Relaxed surfaces of CoGa3 (P42/mnm)

Miller indices refer to the conventional cell with roughly a = 6.2 Å, c = 6.4 Å. A slab's termination, or an adsorbate's site, needn't be the most stable one. Unless it was free, the lattice is the bulk crystal's, which may come from another functional.

A (111) slab (12 Co and 36 Ga atoms), relaxed in r2SCAN+rVV10 with the first 16 atoms held:
48
Lattice="8.715 0 0 4.3575 7.7166 0 0 0 24.1019" pbc="T T F"
Ga 7.393 4.074 10.606
Ga 10.037 4.074 10.606
Co 8.715 2.031 10.849
Ga 4.357 7.449 11.313
Ga 2.179 1.565 11.529
Ga 6.536 1.565 11.529
Co 5.711 5.423 11.529
Co 11.719 5.423 11.529
Ga 4.357 3.398 11.746
Co 4.357 1.099 12.21
Ga 7.393 6.772 12.452
Ga 10.037 6.772 12.452
Ga 8.715 2.43 13.159
Ga 6.536 4.193 13.327
Ga 10.894 4.193 13.327
Ga 4.357 5.955 13.496
Ga 5.774 6.513 7.112
Ga 11.656 6.513 7.112
Co 4.357 4.642 7.347
Ga 4.357 2.188 7.424
Ga 6.58 3.916 7.616
Ga 10.85 3.916 7.616
Ga 8.715 5.854 7.903
Co 3.073 0.153 8.052
Co 5.642 0.153 8.052
Ga 1.358 1.597 8.678
Ga 7.357 1.597 8.678
Co 8.715 3.6 8.661
Ga 4.357 4.911 9.561
Ga 6.563 6.58 9.71
Ga 10.867 6.58 9.71
Ga 4.357 0.764 9.91
Ga 2.969 1.552 14.186
Ga 5.746 1.552 14.186
Co 8.715 7.301 14.561
Ga 8.715 4.979 14.984
Co 7.392 2.958 15.089
Co 10.038 2.958 15.089
Ga 8.715 0.838 15.385
Ga 6.586 6.844 15.494
Ga 10.844 6.844 15.494
Co 4.357 6.219 15.729
Ga 3.05 4.282 15.949
Ga 5.665 4.282 15.949
Ga 4.357 0.818 16.666
Ga 2.143 1.752 17.044
Ga 6.572 1.752 17.044
Ga 8.715 3.017 17.213

A (111) slab (24 Co and 72 Ga atoms), relaxed in r2SCAN+rVV10:
96
Lattice="8.715 0 0 0 15.4332 0 0 0 24.8088" pbc="T T F"
Ga 2.147 1.208 7.051
Ga 6.568 1.208 7.051
Ga 0 2.361 7.212
Ga 4.357 9.305 7.331
Ga 2.988 6.585 7.996
Ga 5.727 6.585 7.996
Ga 1.365 14.145 7.981
Ga 7.35 14.145 7.981
Co 4.357 4.638 8.218
Co 0 12.278 8.222
Ga 0 9.852 8.293
Ga 4.357 2.197 8.36
Ga 2.157 3.966 8.4
Ga 6.558 3.966 8.4
Ga 2.189 11.55 8.408
Ga 6.526 11.55 8.408
Ga 0 5.87 8.754
Ga 4.357 13.531 8.772
Co 3.04 0.127 8.877
Co 5.675 0.127 8.877
Co 1.273 7.856 8.935
Co 7.442 7.856 8.935
Co 0 3.535 9.318
Co 4.357 11.203 9.323
Ga 1.376 1.522 9.746
Ga 7.339 1.522 9.746
Ga 2.929 9.252 9.719
Ga 5.786 9.252 9.719
Ga 4.357 4.891 10.449
Ga 0 12.569 10.452
Ga 2.063 6.582 10.638
Ga 6.652 6.582 10.638
Ga 2.266 14.285 10.614
Ga 6.449 14.285 10.614
Ga 4.357 0.704 10.796
Ga 0 8.489 10.828
Ga 1.365 4.024 11.301
Ga 7.349 4.024 11.301
Ga 2.993 11.735 11.291
Ga 5.722 11.735 11.291
Co 0 2.012 11.678
Co 4.357 9.736 11.667
Ga 4.357 7.415 12.053
Ga 0 15.119 12.07
Ga 2.179 1.565 12.404
Ga 6.536 1.565 12.404
Co 2.972 5.427 12.404
Co 5.743 5.427 12.404
Ga 2.179 9.282 12.404
Ga 6.536 9.282 12.404
Co 1.385 13.137 12.405
Co 7.33 13.137 12.405
Ga 4.357 3.444 12.739
Ga 0 11.149 12.756
Co 4.357 1.118 13.131
Co 0 8.827 13.142
Ga 1.365 6.828 13.518
Ga 7.35 6.828 13.518
Ga 2.992 14.539 13.508
Ga 5.723 14.539 13.508
Ga 0 2.426 14.013
Ga 4.357 10.074 13.981
Ga 2.091 4.278 14.195
Ga 6.624 4.278 14.195
Ga 2.294 11.981 14.17
Ga 6.421 11.981 14.17
Ga 4.357 5.994 14.357
Ga 0 13.672 14.359
Ga 2.982 1.608 15.063
Ga 5.733 1.608 15.063
Ga 1.428 9.311 15.09
Ga 7.287 9.311 15.09
Co 0 7.36 15.486
Co 4.357 15.028 15.491
Co 1.318 3.003 15.932
Co 7.397 3.003 15.932
Co 3.084 10.707 15.874
Co 5.631 10.707 15.874
Ga 0 5.032 16.037
Ga 4.357 12.694 16.054
Ga 0 0.933 16.449
Ga 2.168 7.013 16.401
Ga 6.547 7.013 16.401
Ga 2.201 14.597 16.409
Ga 6.514 14.597 16.409
Ga 4.357 8.711 16.516
Co 4.357 6.285 16.587
Co 0 13.925 16.59
Ga 2.993 4.418 16.828
Ga 5.722 4.418 16.828
Ga 1.369 11.978 16.813
Ga 7.346 11.978 16.813
Ga 0 9.258 17.478
Ga 4.357 0.769 17.596
Ga 2.211 1.922 17.758
Ga 6.504 1.922 17.758

A (001) slab (8 Co and 24 Ga atoms), relaxed in r2SCAN+rVV10 with the first 12 atoms held:
32
Lattice="6.1624 0 0 0 6.1624 0 0 0 26.757" pbc="T T F"
Ga 3.081 0 11.829
Co 5.205 0.957 11.829
Ga 0 3.081 11.829
Co 0.957 5.205 11.829
Ga 0.935 0.935 13.379
Ga 5.227 5.227 13.379
Ga 4.016 2.146 13.463
Ga 2.146 4.016 13.463
Ga 3.081 0 15.013
Co 2.124 2.124 15.013
Ga 0 3.081 15.013
Co 4.039 4.039 15.013
Ga 4.188 2.123 7.255
Ga 2.123 4.188 7.255
Ga 0.473 0.473 7.744
Ga 3.311 0.02 8.266
Ga 0.02 3.311 8.266
Co 2.113 2.113 8.597
Co 3.993 3.993 8.747
Ga 4.039 2.097 10.144
Ga 2.097 4.039 10.144
Ga 5.294 5.294 10.157
Ga 1.012 1.012 10.357
Ga 4.014 2.15 16.558
Ga 2.15 4.014 16.558
Ga 0.99 0.99 16.748
Ga 5.166 5.166 16.752
Co 5.19 0.968 18.065
Co 0.968 5.19 18.065
Ga 6.159 3.08 18.405
Ga 3.08 6.159 18.405
Ga 0.013 0.013 19.849

A (101) slab (12 Co and 36 Ga atoms), relaxed in r2SCAN+rVV10 with the first 16 atoms held:
48
Lattice="6.1624 0 0 0 8.8619 0 0 0 26.8409" pbc="T T F"
Ga 0 0.146 11.439
Ga 3.081 4.577 11.439
Ga 4.016 1.971 11.903
Ga 5.227 6.402 11.903
Co 2.124 3.1 12.965
Co 0.957 7.531 12.965
Ga 2.146 0.67 13.247
Ga 0.935 5.101 13.247
Ga 0 2.434 13.653
Ga 3.081 6.865 13.653
Ga 4.016 4.198 14.059
Ga 5.227 8.629 14.059
Co 4.039 1.768 14.341
Co 5.205 6.199 14.341
Ga 2.146 2.897 15.402
Ga 0.935 7.328 15.402
Ga 5.671 4.373 7.199
Ga 3.573 8.804 7.199
Ga 5.214 1.812 7.399
Ga 4.029 6.243 7.399
Ga 0.979 0.579 8.636
Co 0.86 3.015 8.609
Ga 2.102 5.01 8.636
Co 2.222 7.446 8.609
Ga 3.107 2.37 8.855
Ga 6.137 6.801 8.855
Ga 5.214 4.045 9.827
Ga 4.03 8.476 9.827
Co 5.196 1.632 9.965
Co 4.048 6.063 9.965
Ga 1.061 2.631 10.918
Ga 2.021 7.062 10.918
Ga 3.128 0.507 16.156
Ga 6.116 4.938 16.156
Ga 5.219 2.267 16.27
Ga 4.025 6.698 16.27
Co 0.95 3.161 17.373
Co 2.131 7.592 17.373
Ga 0.812 0.629 17.67
Ga 2.27 5.06 17.67
Co 5.088 1.773 18.507
Co 4.156 6.204 18.507
Ga 2.932 2.533 18.577
Ga 5.162 4.145 18.629
Ga 0.149 6.964 18.577
Ga 4.081 8.576 18.629
Ga 0.696 2.247 19.89
Ga 2.385 6.678 19.89

A (212) slab (20 Co and 60 Ga atoms), relaxed in r2SCAN+rVV10 with the first 24 atoms held:
80
Lattice="8.8619 0 0 -4.2853 13.0964 0 0 0 24.4392" pbc="T T F"
Ga 2.897 6.618 10.424
Ga 0.67 0.089 10.48
Co 6.199 3.38 10.46
Ga 0.291 5.895 11.178
Ga 2.58 12.443 11.178
Ga 6.547 5.172 11.931
Co 3.246 8.41 11.896
Ga -0.087 11.7 11.876
Ga 7.328 1.958 12.098
Co -2.517 11.775 12.149
Ga 4.722 2.995 12.22
Ga 0.816 8.526 12.154
Ga -1.851 9.543 12.22
Ga 2.116 4.032 12.341
Co -1.185 7.312 12.29
Ga 4.344 10.56 12.285
Ga 2.897 0.818 12.508
Co 1.914 10.677 12.543
Ga 5.247 7.386 12.564
Ga 0.291 0.095 13.262
Ga 2.58 6.644 13.262
Co 3.246 2.61 13.98
Ga -0.087 5.901 13.959
Ga 2.262 12.469 14.015
Ga -2.123 10.969 7.119
Ga 1.992 3.877 7.668
Ga 2.327 8.066 7.664
Ga 4.139 10.111 7.666
Ga 5.067 6.959 7.845
Ga 0.21 1.953 7.932
Ga 6.487 2.465 7.907
Ga -0.215 9.103 7.873
Ga 2.034 0.212 7.982
Co -1.411 7.035 7.973
Co 1.862 10.332 8.062
Co 2.998 5.919 8.245
Ga 0.635 6.081 8.338
Co -2.717 9.143 8.408
Ga 2.815 12.426 8.383
Ga 6.823 4.953 8.651
Ga 0.149 11.767 8.707
Ga 4.257 4.38 9.51
Co 7.566 1.094 9.827
Ga -2.229 10.902 9.891
Ga 5.133 1.234 9.983
Ga 4.563 8.784 10.024
Ga 2.447 2.259 10.066
Ga -0.295 3.345 10.129
Co 1.771 4.491 10.115
Ga -1.639 7.74 10.067
Co 3.105 0.018 10.169
Ga 2.09 9.878 10.257
Ga 3.048 9.216 14.183
Co 7.682 1.501 14.306
Ga 0.84 2.695 14.274
Co 6.338 6.018 14.288
Ga 4.345 4.772 14.44
Ga 0.569 10.334 14.391
Ga -2.12 11.314 14.359
Ga 5.258 1.556 14.515
Ga 7.005 3.778 14.508
Ga -1.445 8.197 14.646
Co 1.91 4.898 14.714
Ga 2.563 0.937 15.618
Ga 5.031 7.406 15.745
Co -0.999 10.013 15.99
Ga 8.769 0.002 16.148
Ga 2.369 6.732 16.067
Co 6.352 0.221 16.244
Ga 2.979 3.418 16.396
Co 3.282 8.81 16.378
Ga -1.41 6.019 16.485
Co -2.341 12.04 16.452
Ga 0.421 4.23 16.599
Ga 5.417 9.941 16.591
Ga 0.054 12.092 16.648
Ga 7.606 2.297 16.662
Ga 2.824 11.093 16.72
Ga 0.95 9.018 16.752
Ga 4.923 1.902 17.122
